Relaxed crystal structures

CoCrO(PO4) (C2/c), relaxed in PBE+U:
{"group": "C2/c", "cell": {"a": 7.657, "b": 7.654, "c": 7.24, "beta": 122.45}, "sites": [["Cr", "4b", 0, 0.5, 0], ["Co", "4c", 0.25, 0.25, 0], ["P", "4e", 0, 0.1303, 0.25], ["O", "4e", 0, 0.6101, 0.25], ["O", "8f", 0.0322, 0.2488, 0.097], ["O", "8f", 0.8095, 0.0076, 0.1287]]}
